Relaxed surfaces of NbHf5C6 (C2/m)

Miller indices refer to the conventional cell with roughly a = 5.7 Å, b = 9.8 Å, c = 5.7 Å, beta = 109.5°. A slab's termination, or an adsorbate's site, needn't be the most stable one. Unless it was free, the lattice is the bulk crystal's, which may come from another functional.

A (131) slab (24 C, 20 Hf and 4 Nb atoms), relaxed in RPBE:
48
Lattice="7.345 0 0 2.9391 8.814 0 0 0 22.028" pbc="T T F"
C 5.1 0.751 7.517
C 0.775 2.19 7.507
C 3.667 3.634 7.513
C 6.608 5.139 7.546
C 9.547 6.611 7.483
C 5.154 8.119 7.513
Hf 0.013 0.007 7.613
Hf 5.861 2.932 7.612
Hf 1.475 4.394 7.606
Hf 4.411 5.875 7.606
Hf 7.341 7.357 7.608
Nb 2.937 1.468 7.716
C 2.936 1.468 9.82
C 5.884 2.962 9.841
C 8.787 4.417 9.836
C 4.434 5.868 9.836
C 7.34 7.318 9.843
C -0.001 -0.001 9.866
Hf 5.154 0.727 9.882
Hf 8.068 2.207 9.88
Hf 3.676 3.686 9.876
Nb 6.615 5.145 9.868
Hf 9.548 6.611 9.869
Hf 5.137 8.066 9.878
Hf 5.888 2.934 12.148
Hf 8.802 4.415 12.146
Hf 4.413 5.89 12.15
C 5.169 0.724 12.192
Hf 2.935 1.455 12.152
C 0.727 2.179 12.187
C 3.675 3.674 12.208
C 6.612 5.142 12.162
C 9.555 6.638 12.185
Hf 7.347 7.345 12.159
C 5.116 8.087 12.192
Nb 10.28 8.811 12.16
Nb 3.674 3.674 14.312
Hf 5.136 0.747 14.422
Hf 0.75 2.21 14.416
Hf 6.598 5.134 14.415
Hf 2.209 6.598 14.42
Hf 5.139 8.081 14.422
C 0.003 0.002 14.482
C 2.944 1.508 14.515
C 5.836 2.952 14.521
C 1.511 4.391 14.511
C 4.396 5.836 14.516
C 7.348 7.344 14.545

A (131) slab with H added as an adsorbate (24 C, 1 H, 20 Hf and 4 Nb atoms), relaxed in RPBE with the first 24 atoms held:
49
Lattice="7.345 0 0 2.9391 8.814 0 0 0 22.028" pbc="T T F"
C 9.547 6.611 6.233
C 5.1 0.751 6.267
C 0.775 2.19 6.257
C 3.667 3.634 6.263
C 6.608 5.139 6.296
C 5.154 8.119 6.263
Hf 0.013 0.007 6.363
Hf 5.861 2.932 6.362
Hf 1.475 4.394 6.356
Hf 4.411 5.875 6.356
Hf 7.341 7.357 6.358
Nb 2.937 1.468 6.466
C -0.001 -0.001 8.616
Hf 5.154 0.727 8.632
C 2.936 1.468 8.57
Hf 8.068 2.207 8.63
C 5.884 2.962 8.591
Hf 3.676 3.686 8.626
C 8.787 4.417 8.586
Nb 6.615 5.145 8.618
C 4.434 5.868 8.586
Hf 9.548 6.611 8.619
C 7.34 7.318 8.593
Hf 5.137 8.066 8.628
Nb 7.337 0.004 10.891
Hf 2.936 1.458 10.895
C 0.728 2.18 10.935
Hf 5.89 2.937 10.881
Hf 8.8 4.412 10.89
C 6.612 5.146 10.929
Hf 4.418 5.885 10.89
C 9.549 6.634 10.943
Hf 7.348 7.345 10.907
C 5.121 8.087 10.949
C 5.168 0.723 10.951
C 3.672 3.672 10.958
Nb 3.663 3.668 13.055
Hf 6.581 5.09 13.149
C 0.006 0.003 13.243
Hf 5.15 0.793 13.153
Hf 0.751 2.21 13.161
Hf 2.252 6.578 13.154
Hf 5.094 8.1 13.154
C 2.943 1.512 13.262
C 5.84 2.948 13.271
C 1.517 4.385 13.259
C 4.395 5.835 13.262
C 7.348 7.339 13.361
H 7.396 7.453 14.482

A (10-1) slab (24 C, 20 Hf and 4 Nb atoms), relaxed in RPBE:
48
Lattice="6.5696 0 0 0 9.8536 0 0 0 22.0246" pbc="T T F"
C 0.005 0 7.543
C 3.28 0 7.485
C 3.315 3.32 7.511
C 6.541 3.315 7.507
C 3.315 6.534 7.511
C 6.541 6.539 7.507
Hf 1.641 1.644 7.603
Hf 4.929 1.656 7.605
Hf 1.644 4.927 7.618
Hf 1.641 8.21 7.603
Hf 4.929 8.198 7.605
Nb 4.926 4.927 7.712
C 1.624 1.626 9.833
C 4.947 1.621 9.835
C 4.926 4.927 9.82
C 1.624 8.227 9.833
C 4.947 8.233 9.835
Hf 3.286 0 9.861
Nb 6.565 0 9.865
Hf 0.01 3.28 9.878
Hf 3.275 3.274 9.88
C 1.644 4.927 9.869
Hf 0.01 6.574 9.878
Hf 3.275 6.58 9.88
Hf 1.632 1.647 12.147
Hf 4.936 1.653 12.145
Hf 1.632 8.207 12.147
Hf 4.936 8.2 12.145
C 3.286 0 12.205
C 6.567 0 12.155
C 0.018 3.3 12.191
C 3.265 3.306 12.19
Nb 1.647 4.927 12.16
Hf 4.925 4.927 12.164
C 3.265 6.547 12.19
C 0.018 6.553 12.191
Nb 3.285 0 14.312
Hf 6.568 0 14.407
Hf 0.001 3.283 14.422
Hf 3.282 3.271 14.42
Hf 0.001 6.571 14.422
Hf 3.282 6.583 14.42
C 1.67 1.612 14.518
C 4.897 1.607 14.514
C 1.637 4.927 14.482
C 4.932 4.927 14.54
C 1.67 8.242 14.518
C 4.897 8.247 14.514

A (10-1) slab with H added as an adsorbate (24 C, 1 H, 20 Hf and 4 Nb atoms), relaxed in RPBE with the first 24 atoms held:
49
Lattice="6.5696 0 0 0 9.8536 0 0 0 22.0246" pbc="T T F"
C 3.28 0 6.235
C 0.005 0 6.293
C 3.315 3.32 6.261
C 6.541 3.315 6.257
C 3.315 6.534 6.261
C 6.541 6.539 6.257
Hf 1.641 1.644 6.353
Hf 4.929 1.656 6.355
Hf 1.644 4.927 6.368
Hf 1.641 8.21 6.353
Hf 4.929 8.198 6.355
Nb 4.926 4.927 6.462
Hf 3.286 0 8.611
Nb 6.565 0 8.615
C 1.624 1.626 8.583
C 4.947 1.621 8.585
Hf 0.01 3.28 8.628
Hf 3.275 3.274 8.63
C 1.644 4.927 8.619
C 4.926 4.927 8.57
Hf 0.01 6.574 8.628
Hf 3.275 6.58 8.63
C 1.624 8.227 8.583
C 4.947 8.233 8.585
Hf 1.63 1.658 10.877
Hf 4.937 1.66 10.891
C 0.019 3.3 10.936
C 3.264 3.309 10.933
Nb 1.649 4.905 10.885
Hf 4.927 4.922 10.9
C 0.014 6.557 10.942
C 3.271 6.555 10.944
Hf 1.631 8.208 10.892
Hf 4.936 8.199 10.906
C 6.561 9.849 10.916
C 3.283 0.004 10.963
Hf 0.02 0.03 13.138
Nb 3.231 0.064 13.053
Hf 0.034 6.532 13.149
Hf 3.257 6.552 13.147
Hf 3.289 3.284 13.159
Hf 6.569 3.285 13.164
C 1.639 4.927 13.236
C 1.679 1.61 13.276
C 4.895 1.62 13.262
C 4.935 4.925 13.294
C 1.67 8.25 13.262
C 4.911 8.242 13.321
H 4.959 8.015 14.426
